Relaxed structures from a DFT study of an O vacancy holding one H in amorphous In-Zn oxide (In:Zn = 1:3)

They can include metastable forms and reference structures, such as a clean host or a free molecule. Learned potentials proposed many of the starting structures, and made any amorphous part.

A periodic cell (HIn18O80Zn54, charge +1), relaxed in r2SCAN:
153
Lattice="12.2725 0 0 0 12.2725 0 0 0 12.2725" pbc="T T T"
Zn 2.082 0.54 0.092
O 9.941 6.39 0.149
O 0.225 9.127 0.119
O 6.948 1.863 0.248
Zn 2.311 9.351 0.239
Zn 3.192 3.149 0.428
O 0.057 12.197 0.432
In 9.012 1.619 0.496
Zn 5.376 5.013 0.632
O 4.634 6.83 0.559
Zn 9.417 8.195 0.621
O 9.4 10.19 0.625
O 10.889 2.49 0.933
In 10.523 4.541 0.906
O 0.36 4.546 1.158
O 7.213 5.431 1.26
O 1.864 7.49 1.325
Zn 5.193 11.087 1.416
O 2.054 1.919 1.532
O 3.863 9.641 1.506
Zn 5.761 2.292 1.74
Zn 7.057 7.324 1.658
O 4.463 3.741 1.816
Zn 0.023 8.595 1.968
O 8.917 0.484 2.23
Zn 0.317 2.679 2.184
O 7.039 10.669 2.227
O 5.07 0.507 2.358
Zn 1.031 5.888 2.352
In 3.755 7.506 2.389
Zn 0.267 11.848 2.393
Zn 9.384 10.733 2.504
O 8.673 8.173 2.553
Zn 3.231 1.05 2.909
Zn 7.829 4.47 2.918
O 9.847 4.795 2.87
O 11.485 10.205 2.851
Zn 7.09 0.33 2.96
O 7.075 2.724 3.174
O 2.754 5.794 3.216
O 11.955 7.135 3.219
O 5.779 7.597 3.152
O 11.933 1.18 3.253
Zn 3.325 10.237 3.299
O 2.111 11.703 3.263
Zn 10.054 0.91 3.764
In 9.797 6.822 3.751
In 6.806 9.343 3.761
In 3.637 4.121 3.87
O 2.773 8.468 4.01
O 0.427 3.656 4.309
O 7.899 5.907 4.332
O 3.909 2.119 4.428
Zn 10.78 3.964 4.41
O 9.404 11.326 4.454
Zn 1.061 7.786 4.587
O 4.905 10.058 4.58
Zn 6.062 6.367 4.699
O 6.71 0.355 4.889
In 6.141 2.515 5.05
O 5.377 4.593 4.968
Zn 0.062 1.784 5.124
In 11.099 10.249 5.072
O 10.256 2.218 5.206
Zn 1.623 11.429 5.162
Zn 4.996 11.897 5.231
O 10.249 8.24 5.33
O 0.786 9.557 5.529
Zn 3.822 8.535 5.58
O 12.115 12.052 5.605
O 10.248 5.319 5.745
O 7.578 9.476 5.698
Zn 1.012 4.688 5.897
Zn 8.048 11.503 5.885
O 2.894 4.227 5.97
Zn 8.296 4.962 5.994
O 3.254 12.163 6.026
O 0.908 6.647 6.142
O 5.181 7.285 6.254
O 7.647 3.193 6.413
Zn 11.35 6.952 6.364
In 3.197 2.197 6.582
Zn 4.187 5.44 6.765
Zn 6.039 9.001 6.832
O 1.132 1.843 6.884
O 5.251 1.806 6.943
In 8.991 8.493 7.043
In 9.361 2.043 7.071
H 7.798 6.122 7.112
O 3.275 9.099 7.402
Zn 1.229 9.294 7.362
Zn 0.118 0.125 7.478
O 5.728 10.852 7.51
O 8.214 0.265 7.562
O 10.146 10.158 7.583
O 0.139 4.541 7.774
Zn 10.496 5 7.81
In 3.59 11.16 7.825
Zn 6.422 3.079 8.018
O 10.277 7.026 8.042
O 5.491 4.731 8.12
Zn 6.232 0.484 8.16
O 10.912 1.114 8.241
O 1.483 11.151 8.163
O 2.918 6.065 8.436
O 7.312 8.418 8.37
O 9.374 3.631 8.479
Zn 0.948 6.242 8.454
In 6.809 6.293 8.693
In 0.702 2.752 8.788
O 2.927 3.031 8.771
O 0.607 8.242 8.803
Zn 11.166 9.192 8.975
In 9.625 11.85 9.138
In 3.577 7.933 9.155
Zn 6.486 10.189 9.243
O 4.352 0.034 9.37
O 6.636 1.868 9.575
In 4.021 4.699 9.74
Zn 3.226 1.541 9.934
O 5.163 6.727 9.915
O 11.486 10.98 9.926
Zn 1.117 11.489 10.043
Zn 9.953 2.901 10.129
O 8.313 6.414 10.137
O 4.928 9.373 10.08
O 8.127 10.587 10.139
O 1.257 1.163 10.292
Zn 10.36 6.602 10.271
Zn 8.357 8.517 10.28
O 12.255 6.128 10.382
O 11.869 3.244 10.545
O 10.271 8.562 10.65
Zn 0.539 7.935 10.845
O 9.854 0.979 10.919
Zn 4.218 10.966 10.907
Zn 7.087 3.181 10.981
O 2.526 8.027 10.96
O 5.529 4.234 11.146
Zn 5.706 0.986 11.245
Zn 0.656 4.634 11.429
Zn 5.511 7.928 11.427
O 2.638 4.651 11.481
O 2.408 11.061 11.495
Zn 11.815 1.51 11.59
O 8.9 3.703 11.657
O 3.866 1.541 11.756
Zn 8.141 5.582 11.841
In 11.148 10.624 11.919
O 5.872 11.397 11.881
Zn 2.778 6.481 12.12
O 7.297 8.391 12.14
Zn 7.554 10.459 12.185

A periodic cell (HIn18O80Zn54, charge +1), relaxed in HSE06:
153
Lattice="12.2725 0 0 0 12.2725 0 0 0 12.2725" pbc="T T T"
Zn 2.105 0.557 0.078
O 9.988 6.295 0.077
O 0.189 9.121 0.107
O 6.944 1.845 0.244
Zn 2.312 9.343 0.231
Zn 3.221 3.161 0.425
In 9.004 1.611 0.489
Zn 9.56 8.196 0.47
O 0.111 12.248 0.453
Zn 5.401 5.048 0.64
O 4.613 6.841 0.557
O 9.4 10.262 0.587
O 10.877 2.482 0.927
In 10.537 4.514 0.923
O 0.365 4.538 1.158
O 7.22 5.499 1.267
O 1.871 7.512 1.33
Zn 5.238 11.072 1.417
O 2.084 1.933 1.541
O 3.87 9.652 1.533
Zn 5.781 2.304 1.74
Zn 7.189 7.415 1.678
O 4.489 3.752 1.812
Zn 0.078 8.579 1.974
O 8.879 0.491 2.222
Zn 0.336 2.67 2.182
O 5.098 0.503 2.349
O 7.046 10.626 2.334
Zn 1.047 5.876 2.357
In 3.772 7.508 2.382
O 8.901 8.146 2.384
Zn 0.304 11.871 2.418
Zn 9.207 10.65 2.489
O 11.582 10.197 2.823
Zn 3.263 1.063 2.907
Zn 7.828 4.515 2.908
O 9.853 4.796 2.87
Zn 7.079 0.349 2.976
O 5.818 7.643 3.138
O 7.071 2.765 3.184
O 2.795 5.776 3.171
O 11.989 7.118 3.236
O 11.924 1.191 3.253
Zn 3.264 10.22 3.3
O 2.131 11.737 3.304
Zn 10.053 0.874 3.739
In 9.837 6.835 3.713
In 3.681 4.131 3.865
In 6.599 9.421 3.883
O 2.784 8.434 4.007
O 0.407 3.655 4.328
O 7.927 5.963 4.318
O 3.941 2.135 4.429
Zn 10.76 3.944 4.415
O 9.419 11.28 4.42
Zn 1.067 7.773 4.61
Zn 6.083 6.397 4.697
O 4.785 10.126 4.665
O 6.711 0.358 4.902
O 5.396 4.621 4.967
In 11.149 10.23 4.954
Zn 0.031 1.787 5.13
In 6.157 2.536 5.05
O 10.227 2.19 5.204
Zn 1.627 11.457 5.196
O 10.253 8.255 5.319
Zn 4.975 11.976 5.295
O 0.805 9.56 5.534
Zn 3.758 8.546 5.624
O 12.099 12.037 5.595
O 7.555 9.476 5.714
O 10.246 5.299 5.753
Zn 1.016 4.684 5.903
Zn 8.08 11.502 5.868
O 2.908 4.227 5.951
Zn 8.297 4.974 5.973
O 3.23 12.214 6.087
O 0.892 6.646 6.165
O 5.161 7.314 6.231
O 7.647 3.202 6.41
Zn 11.325 6.942 6.36
In 3.191 2.213 6.583
Zn 4.192 5.442 6.768
O 5.245 1.807 6.923
O 1.125 1.853 6.895
Zn 6.034 8.987 6.875
In 8.999 8.498 7.037
In 9.349 2.025 7.068
H 7.743 6.141 7.082
O 3.249 9.102 7.447
Zn 1.195 9.311 7.387
Zn 0.099 0.131 7.466
O 8.207 0.262 7.548
O 5.695 10.848 7.52
O 10.089 10.137 7.684
O 0.152 4.534 7.78
Zn 10.505 4.963 7.788
In 3.565 11.157 7.845
Zn 6.414 3.074 8.005
O 10.244 7.001 8.031
Zn 6.233 0.484 8.142
O 5.484 4.726 8.129
O 10.875 1.071 8.237
O 1.463 11.16 8.172
O 2.926 6.071 8.443
O 7.311 8.392 8.366
O 9.386 3.598 8.467
Zn 0.948 6.251 8.453
In 6.805 6.269 8.69
In 0.728 2.766 8.791
O 2.936 3.035 8.77
O 0.551 8.254 8.808
Zn 11.119 9.188 9.057
In 9.623 11.829 9.139
In 3.582 7.924 9.172
Zn 6.461 10.179 9.235
O 4.338 0.016 9.377
O 6.608 1.863 9.565
In 4.021 4.704 9.746
Zn 3.226 1.533 9.924
O 5.167 6.724 9.906
O 11.467 10.962 10
Zn 9.946 2.887 10.132
O 8.287 6.356 10.121
O 4.918 9.361 10.085
O 8.113 10.584 10.088
Zn 1.098 11.49 10.052
Zn 10.358 6.551 10.245
Zn 8.317 8.46 10.241
O 1.258 1.167 10.279
O 0.002 6.124 10.364
O 11.872 3.244 10.525
O 10.204 8.492 10.702
Zn 0.533 7.934 10.84
O 9.853 0.964 10.932
Zn 4.217 10.956 10.911
Zn 7.057 3.166 10.983
O 2.517 8.024 10.954
Zn 5.703 0.968 11.249
O 5.511 4.237 11.157
Zn 0.651 4.637 11.425
Zn 5.521 7.913 11.432
O 2.636 4.656 11.475
O 2.407 11.053 11.501
Zn 11.809 1.525 11.579
O 3.865 1.541 11.747
O 8.871 3.662 11.653
Zn 8.167 5.556 11.851
O 5.886 11.377 11.883
In 11.188 10.704 12.008
Zn 2.777 6.485 12.121
O 7.302 8.403 12.101
Zn 7.599 10.455 12.061

A periodic cell (HIn18O80Zn54, charge -1), relaxed in r2SCAN:
153
Lattice="12.2725 0 0 0 12.2725 0 0 0 12.2725" pbc="T T T"
Zn 2.065 0.506 0.008
O 0.285 9.131 0.115
O 6.955 1.816 0.231
O 9.851 6.434 0.234
Zn 2.355 9.35 0.277
In 9.039 1.627 0.429
Zn 3.219 3.12 0.387
O 0.01 12.118 0.376
O 4.675 6.804 0.61
Zn 5.353 4.969 0.69
O 9.434 10.14 0.664
Zn 9.081 8.165 0.781
O 10.919 2.507 0.884
In 10.511 4.562 0.87
O 0.345 4.568 1.156
O 7.235 5.229 1.296
O 2.021 1.889 1.438
O 1.9 7.504 1.375
Zn 5.164 11.079 1.43
O 3.869 9.61 1.597
Zn 5.74 2.149 1.74
O 4.477 3.623 1.815
Zn 0.007 8.605 1.937
Zn 0.308 2.68 2.096
O 7.066 10.764 2.126
O 9.087 0.502 2.158
Zn 1.058 5.89 2.348
Zn 0.298 11.805 2.338
Zn 7.113 6.708 2.443
O 4.97 0.424 2.497
In 3.793 7.49 2.458
Zn 9.641 10.832 2.471
O 8.553 8.063 2.686
Zn 3.098 1.037 2.857
O 9.891 4.732 2.862
O 11.534 10.19 2.897
Zn 7.295 0.336 2.962
Zn 7.953 4.219 2.968
O 7.154 2.519 3.114
O 2.796 5.715 3.136
O 12.058 1.182 3.224
O 11.947 7.127 3.177
O 2.127 11.603 3.236
O 5.72 7.566 3.419
Zn 3.379 10.133 3.464
In 6.896 9.364 3.614
Zn 10.179 0.959 3.736
In 9.858 6.753 3.82
In 3.671 4.079 3.878
O 7.868 5.811 4.248
O 2.827 8.393 4.156
O 0.507 3.668 4.324
O 3.861 2.05 4.403
Zn 10.881 3.99 4.415
O 9.488 11.461 4.411
Zn 0.984 7.893 4.508
O 5.061 10.15 4.551
O 5.521 4.48 4.739
Zn 4.878 12.116 4.726
O 6.729 0.408 4.837
In 6.218 2.496 5.043
Zn 0.145 1.798 5.114
Zn 5.942 6.329 5.095
Zn 1.606 11.393 5.13
O 10.328 2.26 5.182
O 10.216 8.246 5.302
In 11.014 10.296 5.264
O 7.666 9.733 5.529
O 0.733 9.568 5.559
O 12.143 12.091 5.614
O 10.286 5.399 5.658
Zn 3.531 7.621 5.795
Zn 8.067 11.62 5.84
Zn 1.055 4.735 5.903
O 3.28 12.145 5.927
O 2.92 4.158 5.968
Zn 8.321 4.986 5.975
O 0.946 6.698 6.06
Zn 5.823 9.339 6.293
O 7.703 3.186 6.398
Zn 11.402 7.069 6.386
O 6.505 7.506 6.528
In 3.229 2.146 6.568
O 1.17 1.843 6.9
O 5.281 1.845 6.929
Zn 3.975 5.516 6.869
In 8.748 8.479 6.889
In 9.442 2.076 7.052
H 8.124 5.695 7.438
O 3.385 9.005 7.371
Zn 1.341 9.26 7.353
O 10.125 10.136 7.407
Zn 0.204 0.115 7.491
O 8.266 0.337 7.531
O 5.816 10.876 7.535
In 3.692 11.126 7.695
O 0.129 4.593 7.755
Zn 10.454 5.14 7.818
Zn 6.409 3.167 7.977
O 10.27 7.131 7.971
Zn 6.27 0.51 8.11
O 5.447 4.808 8.066
O 1.582 11.121 8.123
O 10.982 1.115 8.21
O 9.51 3.635 8.449
O 2.856 6.056 8.602
Zn 0.904 6.229 8.566
In 6.814 6.483 8.557
O 7.592 8.519 8.639
In 0.712 2.783 8.764
O 2.93 3.051 8.789
O 0.613 8.227 8.771
Zn 11.094 9.099 8.783
In 9.657 11.89 9.102
In 3.643 7.946 9.211
Zn 6.58 10.128 9.193
O 4.339 0.026 9.302
O 6.623 1.924 9.534
In 4.075 4.7 9.774
O 11.504 10.952 9.818
Zn 3.221 1.51 9.882
O 5.222 6.716 9.941
Zn 1.143 11.422 9.999
Zn 10.003 2.965 10.13
O 8.332 6.3 10.134
O 5.006 9.352 10.107
O 8.165 10.792 10.179
O 1.258 1.111 10.263
Zn 8.492 8.606 10.333
O 12.197 6.138 10.444
Zn 10.293 6.593 10.4
O 11.933 3.247 10.544
O 10.409 8.589 10.586
Zn 0.532 7.969 10.812
Zn 4.247 10.954 10.832
O 9.899 1.039 10.86
Zn 7.099 3.184 10.976
O 2.527 8.03 10.981
Zn 5.713 0.985 11.174
O 5.521 4.192 11.202
Zn 0.694 4.643 11.439
Zn 11.831 1.457 11.54
O 2.661 4.669 11.521
Zn 5.638 7.876 11.483
O 2.437 11.027 11.464
O 3.87 1.522 11.711
O 8.912 3.7 11.66
In 11.115 10.492 11.798
Zn 8.057 5.606 11.857
O 5.819 11.435 11.902
O 7.389 8.504 12.003
Zn 2.818 6.507 12.159
Zn 7.557 10.544 12.181

A periodic cell (HIn18O80Zn54, charge -1), relaxed in HSE06:
153
Lattice="12.2725 0 0 0 12.2725 0 0 0 12.2725" pbc="T T T"
O 0.287 9.13 0.112
O 6.968 1.816 0.241
O 9.853 6.425 0.255
Zn 2.364 9.347 0.266
In 9.045 1.629 0.425
Zn 3.234 3.112 0.384
O 0.005 12.115 0.364
O 4.679 6.809 0.619
Zn 5.356 4.971 0.696
O 9.44 10.148 0.65
Zn 9.066 8.174 0.785
O 10.909 2.519 0.859
In 10.506 4.563 0.894
O 0.329 4.569 1.162
O 7.233 5.235 1.305
O 2.023 1.877 1.417
O 1.905 7.499 1.37
Zn 5.191 11.072 1.437
O 3.878 9.606 1.592
Zn 5.745 2.148 1.757
O 4.482 3.62 1.816
Zn 12.269 8.611 1.935
Zn 0.301 2.651 2.05
O 9.09 0.513 2.153
O 7.079 10.754 2.157
Zn 1.06 5.896 2.347
Zn 0.295 11.813 2.335
O 4.971 0.416 2.505
Zn 7.117 6.711 2.457
In 3.783 7.488 2.456
Zn 9.637 10.838 2.463
O 8.555 8.058 2.691
Zn 3.094 1.034 2.85
O 9.886 4.732 2.871
O 11.529 10.199 2.884
Zn 7.306 0.332 2.975
Zn 7.94 4.224 2.969
O 7.153 2.516 3.129
O 2.807 5.704 3.123
O 12.052 1.193 3.219
O 11.938 7.131 3.172
O 2.127 11.6 3.237
O 5.711 7.572 3.411
Zn 3.38 10.125 3.449
In 6.884 9.355 3.624
Zn 10.183 0.954 3.746
In 9.851 6.752 3.823
In 3.691 4.09 3.886
O 2.805 8.394 4.136
O 7.868 5.811 4.249
O 3.835 2.063 4.39
O 0.486 3.671 4.376
Zn 10.866 3.988 4.433
O 9.493 11.461 4.416
Zn 0.963 7.91 4.512
O 5.056 10.139 4.554
O 5.534 4.467 4.742
Zn 4.885 12.102 4.723
O 6.726 0.415 4.845
In 6.227 2.494 5.05
Zn 0.127 1.813 5.123
Zn 5.929 6.338 5.091
Zn 1.596 11.398 5.126
O 10.305 2.257 5.195
O 10.21 8.252 5.286
In 11.006 10.306 5.28
O 7.666 9.727 5.521
O 0.712 9.58 5.567
O 12.143 12.106 5.612
O 10.273 5.408 5.659
Zn 3.509 7.616 5.779
Zn 8.063 11.614 5.84
Zn 1.068 4.752 5.916
O 3.281 12.147 5.924
O 2.929 4.152 5.971
Zn 8.309 4.984 5.979
O 0.942 6.716 6.06
Zn 5.837 9.326 6.301
O 7.697 3.179 6.407
Zn 11.389 7.073 6.372
In 3.224 2.141 6.533
O 6.552 7.494 6.526
O 1.182 1.853 6.935
O 5.264 1.85 6.915
Zn 3.978 5.508 6.89
In 8.747 8.468 6.876
In 9.429 2.064 7.061
O 3.379 9.012 7.391
Zn 1.341 9.268 7.36
O 10.12 10.121 7.393
Zn 0.198 0.134 7.491
O 8.25 0.334 7.531
H 8.135 5.668 7.476
O 5.801 10.868 7.531
In 3.684 11.124 7.682
O 0.146 4.613 7.771
Zn 10.461 5.14 7.811
Zn 6.391 3.164 7.974
O 10.264 7.135 7.955
Zn 6.256 0.511 8.099
O 5.457 4.815 8.088
O 1.581 11.13 8.114
O 10.936 1.069 8.198
O 9.536 3.622 8.438
O 2.867 6.064 8.624
Zn 0.912 6.248 8.581
In 6.828 6.483 8.558
O 7.598 8.515 8.624
In 0.776 2.832 8.773
O 2.951 3.072 8.814
O 0.595 8.237 8.771
Zn 11.068 9.082 8.786
In 9.647 11.882 9.101
In 3.66 7.947 9.21
Zn 6.577 10.11 9.178
O 4.33 0.013 9.281
O 6.603 1.922 9.536
In 4.089 4.715 9.786
O 11.489 10.952 9.832
Zn 3.235 1.504 9.871
O 5.237 6.729 9.93
Zn 1.137 11.419 9.989
Zn 10.018 2.97 10.13
O 8.338 6.316 10.144
O 5.005 9.353 10.109
O 8.16 10.794 10.156
O 1.268 1.109 10.256
Zn 8.486 8.57 10.322
O 11.957 3.242 10.523
O 12.209 6.14 10.464
Zn 10.307 6.6 10.453
O 10.4 8.589 10.596
Zn 0.548 7.975 10.806
Zn 4.254 10.963 10.822
O 9.885 1.044 10.86
Zn 7.094 3.172 10.979
O 2.54 8.027 10.97
Zn 5.725 0.981 11.189
O 5.535 4.215 11.201
Zn 11.82 1.437 11.5
Zn 0.697 4.638 11.452
O 2.669 4.67 11.526
Zn 5.632 7.883 11.485
O 2.441 11.02 11.451
O 3.881 1.519 11.7
O 8.912 3.703 11.653
In 11.123 10.483 11.8
Zn 8.069 5.596 11.862
O 5.827 11.43 11.905
O 7.39 8.505 11.996
Zn 7.571 10.539 12.139
Zn 2.064 0.507 12.248
Zn 2.833 6.512 12.156

A periodic cell (HIn18O80Zn54, charge +1), relaxed in r2SCAN:
153
Lattice="12.2725 0 0 0 12.2725 0 0 0 12.2725" pbc="T T T"
Zn 2.134 0.555 0.085
O 0.298 9.137 0.066
O 6.961 1.892 0.241
Zn 2.374 9.356 0.195
O 9.928 6.395 0.277
Zn 3.211 3.163 0.419
O 0.125 12.226 0.443
In 9.008 1.621 0.511
O 4.664 6.851 0.515
Zn 5.409 5.035 0.634
Zn 9.388 8.271 0.564
O 9.382 10.282 0.622
O 10.888 2.475 0.962
In 10.502 4.516 0.967
O 0.348 4.533 1.163
O 7.239 5.458 1.272
O 1.88 7.456 1.282
Zn 5.195 11.105 1.39
O 2.079 1.943 1.536
O 3.88 9.641 1.504
Zn 7.042 7.358 1.615
Zn 5.775 2.351 1.719
O 4.465 3.782 1.806
Zn 0.133 8.562 1.92
Zn 0.339 2.687 2.205
O 5.08 0.55 2.292
O 8.869 0.528 2.259
Zn 1.028 5.872 2.35
O 7.022 10.7 2.252
In 3.753 7.488 2.366
Zn 0.33 11.872 2.393
O 8.643 8.249 2.51
Zn 9.168 10.748 2.491
O 11.622 10.179 2.767
Zn 7.028 0.395 2.945
Zn 3.267 1.068 2.91
O 9.837 4.828 2.928
Zn 7.811 4.536 3.001
O 5.77 7.574 3.133
O 7.062 2.781 3.174
O 2.739 5.795 3.226
O 11.958 7.136 3.206
O 11.951 1.185 3.255
Zn 3.3 10.235 3.282
O 2.145 11.738 3.277
Zn 10.075 0.9 3.738
In 9.778 6.901 3.65
In 6.698 9.356 3.739
In 3.662 4.13 3.853
O 2.75 8.454 3.971
O 0.36 3.671 4.327
O 3.936 2.134 4.425
O 7.962 5.971 4.435
O 9.445 11.289 4.408
Zn 10.7 3.957 4.466
Zn 1.053 7.764 4.606
O 4.847 10.079 4.582
Zn 6.099 6.395 4.725
O 6.708 0.385 4.873
O 5.388 4.626 4.948
In 11.197 10.236 4.895
Zn 0.053 1.785 5.136
In 6.153 2.548 5.06
O 10.242 2.177 5.218
Zn 1.659 11.45 5.177
O 10.267 8.254 5.289
Zn 5.043 11.873 5.355
O 0.827 9.551 5.525
Zn 3.766 8.558 5.569
O 7.52 9.562 5.635
O 12.128 12.036 5.569
Zn 8.065 11.559 5.809
O 2.901 4.217 5.944
Zn 1.043 4.694 5.859
O 10.208 5.195 5.944
O 3.257 12.178 6.058
O 0.82 6.635 6.166
O 5.138 7.312 6.224
Zn 8.199 5.157 6.258
Zn 11.234 6.846 6.314
O 7.646 3.231 6.424
In 3.205 2.186 6.574
Zn 4.199 5.422 6.742
Zn 6.027 8.979 6.811
O 1.13 1.817 6.89
O 5.259 1.773 6.928
In 8.988 8.739 6.923
In 9.283 1.987 7.054
O 3.228 9.089 7.401
Zn 1.18 9.29 7.379
O 5.673 10.843 7.442
Zn 0.066 0.093 7.452
O 8.173 0.219 7.548
Zn 10.702 4.523 7.721
O 10.196 10.234 7.665
O 0.292 4.499 7.808
In 3.545 11.143 7.846
Zn 6.419 3.058 8.014
O 10.209 7.237 8.017
O 5.418 4.655 8.089
Zn 6.207 0.471 8.167
O 10.881 1.095 8.225
O 1.441 11.143 8.176
H 9.495 6.633 8.291
O 7.377 8.468 8.298
O 2.931 6.068 8.438
Zn 0.971 6.268 8.438
O 9.352 3.543 8.524
In 6.951 6.201 8.46
In 0.796 2.688 8.827
O 2.969 2.995 8.761
O 0.515 8.225 8.787
In 3.698 7.902 9.1
Zn 11.121 9.22 9.085
Zn 6.515 10.191 9.155
In 9.635 11.859 9.161
O 4.391 0.016 9.351
O 6.654 1.859 9.582
In 4.063 4.697 9.725
O 5.328 6.712 9.785
Zn 3.292 1.527 9.935
O 4.989 9.365 10.038
O 11.487 10.989 10.007
O 8.433 6.402 10.097
O 8.134 10.586 10.096
Zn 1.117 11.482 10.064
Zn 9.97 2.863 10.173
Zn 8.356 8.474 10.19
O 1.312 1.15 10.319
O 0.022 6.132 10.418
O 11.897 3.222 10.54
Zn 10.438 6.583 10.586
Zn 0.63 7.958 10.795
O 10.233 8.557 10.76
O 2.606 8.033 10.902
Zn 4.263 10.939 10.878
O 9.869 0.969 10.953
Zn 7.111 3.197 10.963
O 5.55 4.242 11.158
Zn 5.735 0.995 11.252
Zn 5.59 7.866 11.335
Zn 0.672 4.612 11.445
O 2.657 4.647 11.457
O 2.46 11.071 11.477
Zn 11.837 1.517 11.625
O 8.925 3.723 11.678
O 3.898 1.552 11.762
Zn 8.136 5.594 11.819
O 5.892 11.406 11.868
In 11.192 10.647 12.011
Zn 2.811 6.483 12.069
O 7.327 8.399 12.104
Zn 7.578 10.48 12.067

A periodic cell (HIn18O80Zn54, charge +1), relaxed in HSE06:
153
Lattice="12.2725 0 0 0 12.2725 0 0 0 12.2725" pbc="T T T"
Zn 2.143 0.568 0.065
O 0.272 9.135 0.065
O 6.966 1.879 0.243
O 9.958 6.339 0.228
Zn 2.368 9.349 0.186
Zn 3.235 3.167 0.418
O 0.143 12.249 0.449
In 9.005 1.611 0.507
O 4.65 6.861 0.519
Zn 9.457 8.261 0.489
Zn 5.423 5.061 0.646
O 9.395 10.311 0.6
O 10.871 2.478 0.953
In 10.507 4.505 0.977
O 0.344 4.529 1.164
O 7.241 5.503 1.285
O 1.885 7.469 1.285
Zn 5.212 11.097 1.388
O 2.093 1.947 1.533
O 3.872 9.649 1.523
Zn 7.123 7.415 1.65
Zn 5.794 2.352 1.728
O 4.487 3.782 1.804
Zn 0.155 8.558 1.927
O 8.853 0.511 2.243
Zn 0.346 2.676 2.192
O 5.095 0.544 2.289
Zn 1.039 5.869 2.347
O 7.006 10.659 2.313
In 3.759 7.49 2.361
O 8.789 8.234 2.416
Zn 0.351 11.892 2.406
Zn 9.104 10.68 2.487
O 11.692 10.18 2.775
Zn 3.285 1.078 2.906
O 9.844 4.834 2.926
Zn 7.03 0.386 2.951
Zn 7.814 4.56 2.996
O 5.788 7.614 3.132
O 7.068 2.8 3.185
O 2.774 5.774 3.179
O 11.974 7.127 3.213
O 11.936 1.195 3.251
Zn 3.242 10.217 3.28
O 2.155 11.761 3.304
In 9.801 6.905 3.639
Zn 10.066 0.876 3.724
In 6.546 9.416 3.821
In 3.698 4.139 3.851
O 2.751 8.426 3.974
O 3.95 2.149 4.424
O 0.347 3.668 4.354
O 7.978 6.001 4.425
O 9.453 11.262 4.395
Zn 10.689 3.947 4.47
Zn 1.042 7.768 4.62
O 4.754 10.131 4.639
Zn 6.113 6.413 4.726
O 6.704 0.384 4.875
O 5.407 4.638 4.943
In 11.217 10.238 4.865
Zn 0.025 1.791 5.139
In 6.167 2.558 5.058
O 10.216 2.161 5.215
Zn 1.657 11.474 5.197
O 10.27 8.265 5.282
Zn 5.018 11.935 5.387
O 0.831 9.56 5.535
Zn 3.723 8.566 5.598
O 7.505 9.558 5.639
O 12.121 12.037 5.568
Zn 8.072 11.557 5.798
O 2.917 4.223 5.933
Zn 1.052 4.693 5.871
O 10.211 5.191 5.942
O 3.236 12.215 6.1
O 0.812 6.634 6.173
O 5.125 7.334 6.205
Zn 8.202 5.158 6.252
Zn 11.225 6.848 6.312
O 7.646 3.221 6.423
In 3.202 2.205 6.572
Zn 4.21 5.425 6.753
Zn 6.029 8.969 6.842
O 1.13 1.832 6.906
O 5.252 1.774 6.908
In 8.991 8.742 6.911
In 9.277 1.972 7.052
O 3.221 9.091 7.439
Zn 1.17 9.301 7.399
Zn 0.065 0.105 7.45
O 8.169 0.218 7.537
O 5.659 10.84 7.457
Zn 10.714 4.508 7.704
O 10.172 10.218 7.692
O 0.301 4.498 7.818
In 3.537 11.141 7.851
Zn 6.411 3.057 8.002
O 10.179 7.211 8.003
O 5.411 4.651 8.105
Zn 6.206 0.475 8.157
O 10.851 1.058 8.216
H 9.447 6.605 8.2
O 1.439 11.149 8.182
O 7.388 8.47 8.291
O 9.376 3.517 8.507
O 2.939 6.075 8.455
In 6.954 6.19 8.458
Zn 0.975 6.271 8.451
In 0.827 2.708 8.835
O 2.981 3 8.765
O 0.478 8.23 8.788
In 3.7 7.899 9.121
Zn 11.098 9.228 9.114
Zn 6.507 10.177 9.158
In 9.632 11.851 9.16
O 4.379 -0.001 9.351
O 6.628 1.859 9.576
In 4.069 4.703 9.733
O 5.333 6.718 9.775
Zn 3.299 1.519 9.927
O 4.984 9.356 10.049
O 11.474 10.985 10.043
O 8.41 6.368 10.091
O 8.136 10.591 10.068
Zn 1.108 11.486 10.068
Zn 9.967 2.864 10.176
Zn 8.345 8.435 10.168
O 1.317 1.154 10.309
O 0.026 6.127 10.408
O 11.906 3.219 10.526
Zn 10.425 6.543 10.534
Zn 0.612 7.954 10.796
O 10.211 8.513 10.758
O 2.588 8.03 10.896
Zn 4.265 10.935 10.879
O 9.863 0.967 10.958
Zn 7.087 3.185 10.969
O 5.546 4.26 11.168
Zn 5.74 0.979 11.263
Zn 5.601 7.854 11.343
Zn 0.671 4.614 11.444
O 2.658 4.651 11.456
O 2.461 11.065 11.479
Zn 11.823 1.52 11.61
O 8.904 3.701 11.674
O 3.904 1.552 11.752
Zn 8.152 5.581 11.832
O 5.904 11.387 11.871
Zn 7.608 10.466 12.011
In 11.214 10.685 12.049
Zn 2.815 6.488 12.07
O 7.341 8.399 12.085
